Relaxed point defects in HfO2 (Pca21)

Each is one defect in a periodic cell, named by the atoms that it adds and removes. Nearby atoms may have rearranged, and its site needn't be the most stable one. Unless it was free, the lattice is the bulk crystal's, which may come from another functional.

I in place of one O atom (Hf32IO63, charge -2, atomic moments summing to 0.8 μB), relaxed in HSE06:
96
Lattice="10.4936 0 0 5.2468 -10.0611 0 5.2468 0 -10.1195" pbc="T T T"
Hf 15.96 -8.899 -10.084
Hf 18.528 -6.195 -10.096
Hf 8.115 -1.232 -10.103
Hf 13.215 -1.31 -9.984
O 17.418 -9.955 -8.984
O 19.937 -10.042 -8.978
O 17.072 -5.213 -8.875
O 11.868 -5.067 -8.884
O 14.489 -4.892 -8.883
O 9.147 -4.552 -8.916
O 6.807 -0.174 -8.92
O 14.712 -10.008 -8.84
O 11.51 -2.459 -8.773
O 5.954 -2.829 -8.36
O 16.405 -7.859 -8.268
O 13.84 -7.295 -8.344
O 8.42 -7.022 -8.267
O 13.91 -2.203 -8.249
O 8.593 -2.128 -8.158
I 10.989 -7.859 -8.029
Hf 13.298 -9.114 -7.583
Hf 18.191 -8.765 -7.57
Hf 15.539 -6.167 -7.594
Hf 7.59 -3.839 -7.597
Hf 5.134 -1.167 -7.582
Hf 12.843 -3.82 -7.526
Hf 10.235 -5.484 -7.378
Hf 10.408 -1.56 -7.329
O 9.13 -9.809 -6.371
O 6.581 -0.23 -6.356
O 11.752 -0.167 -6.401
O 14.462 -9.99 -6.253
O 6.404 -5.216 -6.338
O 14.376 -4.791 -6.326
O 11.968 -5.326 -6.247
O 8.826 -4.669 -6.153
O 15.05 -7.237 -5.801
O 7.07 -2.817 -5.788
O 12.344 -2.716 -5.838
O 4.535 -2.124 -5.776
O 7.162 -7.9 -5.725
O 12.555 -8.013 -5.588
O 9.808 -7.025 -5.546
O 9.778 -2.15 -5.496
Hf 15.927 -8.936 -5.053
Hf 10.724 -8.807 -5.088
Hf 10.689 -3.935 -5.093
Hf 5.382 -3.849 -5.069
Hf 13.321 -1.101 -5.103
Hf 8.01 -6.217 -4.992
Hf 13.347 -6.23 -5.027
Hf 7.997 -1.193 -5.013
O 11.899 -0.195 -3.859
O 14.495 -9.877 -3.784
O 9.276 -9.841 -3.822
O 11.917 -5.25 -3.755
O 6.607 -5.236 -3.803
O 14.523 -4.868 -3.788
O 6.611 -0.199 -3.801
O 9.273 -4.86 -3.744
O 5.92 -2.872 -3.273
O 3.311 -2.177 -3.307
O 5.927 -7.942 -3.227
O 11.163 -7.915 -3.224
O 8.516 -7.19 -3.164
O 13.823 -7.227 -3.202
O 11.22 -2.897 -3.192
O 8.506 -2.196 -3.231
Hf 7.688 -3.91 -2.57
Hf 10.251 -1.272 -2.581
Hf 5.055 -1.172 -2.565
Hf 7.702 -8.921 -2.542
Hf 12.902 -8.906 -2.526
Hf 5.043 -6.248 -2.514
Hf 10.316 -6.214 -2.524
Hf 12.938 -3.853 -2.514
O 1.212 -0.311 -1.376
O 14.252 -9.958 -1.312
O 9.043 -9.902 -1.26
O 6.462 -5.285 -1.276
O 11.682 -5.208 -1.263
O 3.85 -4.898 -1.279
O 9.055 -4.881 -1.261
O 6.386 -0.189 -1.283
O 7.169 -2.896 -0.886
O 12.384 -7.833 -0.761
O 4.513 -2.224 -0.819
O 7.123 -7.95 -0.745
O 4.495 -7.29 -0.748
O 9.764 -7.219 -0.708
O 1.94 -2.896 -0.675
O 9.762 -2.221 -0.749
Hf 5.343 -9.081 -0.278
Hf 5.473 -3.844 -0.091
Hf 8.04 -6.248 -0.008
Hf 10.628 -3.887 -0.016

I in place of one O atom (Hf32IO63, charge -3), loosely relaxed in HSE06:
96
Lattice="10.4936 0 0 5.2468 -10.0611 0 5.2468 0 -10.1195" pbc="T T T"
Hf 15.995 -8.87 -10.071
Hf 8.122 -1.243 -10.099
Hf 18.717 -6.159 -9.981
Hf 13.176 -1.338 -9.982
O 17.417 -9.954 -8.959
O 19.907 -10.027 -8.971
O 17.056 -5.208 -8.874
O 11.925 -5.007 -8.879
O 14.491 -4.894 -8.894
O 8.987 -4.301 -8.917
O 6.774 -0.176 -8.932
O 14.71 -9.983 -8.849
O 11.517 -2.42 -8.791
O 5.939 -2.816 -8.357
O 13.844 -7.297 -8.337
O 16.423 -7.859 -8.248
O 13.904 -2.188 -8.228
I 10.983 -7.827 -8.072
O 8.42 -6.932 -8.104
O 8.528 -2.02 -8.07
Hf 13.276 -9.122 -7.59
Hf 18.206 -8.763 -7.552
Hf 15.546 -6.162 -7.611
Hf 10.184 -5.439 -7.616
Hf 7.549 -3.807 -7.553
Hf 5.128 -1.144 -7.591
Hf 12.834 -3.784 -7.518
Hf 10.389 -1.534 -7.361
O 9.145 -9.813 -6.358
O 11.766 -0.173 -6.399
O 11.844 -5.326 -6.272
O 6.398 -5.198 -6.335
O 14.335 -4.805 -6.346
O 6.586 -0.244 -6.348
O 14.467 -9.957 -6.247
O 8.909 -4.707 -6.181
O 15.059 -7.221 -5.797
O 12.373 -2.75 -5.784
O 4.546 -2.134 -5.781
O 7.166 -7.908 -5.711
O 7.086 -2.829 -5.724
O 12.55 -8.013 -5.635
O 9.81 -7.103 -5.473
O 9.789 -2.139 -5.506
Hf 15.934 -8.931 -5.053
Hf 10.744 -8.831 -5.058
Hf 13.313 -6.23 -5.076
Hf 5.369 -3.854 -5.053
Hf 10.689 -3.927 -5.11
Hf 13.331 -1.11 -5.089
Hf 8.05 -6.232 -5.006
Hf 8.013 -1.178 -5
O 11.916 -0.197 -3.862
O 9.294 -9.859 -3.809
O 14.525 -9.888 -3.77
O 6.611 -5.25 -3.819
O 11.917 -5.245 -3.793
O 9.281 -4.859 -3.761
O 14.509 -4.875 -3.812
O 6.647 -0.193 -3.766
O 13.813 -7.227 -3.27
O 5.906 -2.892 -3.261
O 3.314 -2.183 -3.301
O 5.943 -7.95 -3.245
O 11.185 -7.922 -3.191
O 11.211 -2.906 -3.238
O 8.507 -2.218 -3.237
O 8.514 -7.186 -3.145
Hf 5.042 -6.271 -2.551
Hf 7.681 -3.931 -2.572
Hf 10.243 -1.297 -2.575
Hf 7.711 -8.926 -2.54
Hf 12.937 -8.865 -2.459
Hf 10.325 -6.213 -2.523
Hf 12.93 -3.87 -2.518
Hf 5.062 -1.186 -2.531
O 1.215 -0.332 -1.39
O 14.24 -10.028 -1.309
O 9.042 -9.915 -1.26
O 6.477 -5.347 -1.296
O 11.668 -5.171 -1.31
O 3.879 -4.893 -1.314
O 9.049 -4.898 -1.271
O 6.386 -0.192 -1.252
O 4.478 -7.409 -0.883
O 7.147 -2.928 -0.896
O 4.5 -2.232 -0.807
O 7.138 -7.982 -0.743
O 12.427 -7.823 -0.709
O 9.773 -7.214 -0.703
O 1.925 -2.881 -0.701
O 9.747 -2.248 -0.741
Hf 5.34 -9.124 -0.286
Hf 5.436 -3.928 -0.099
Hf 8.034 -6.261 -0.017
Hf 10.64 -3.914 -0.022
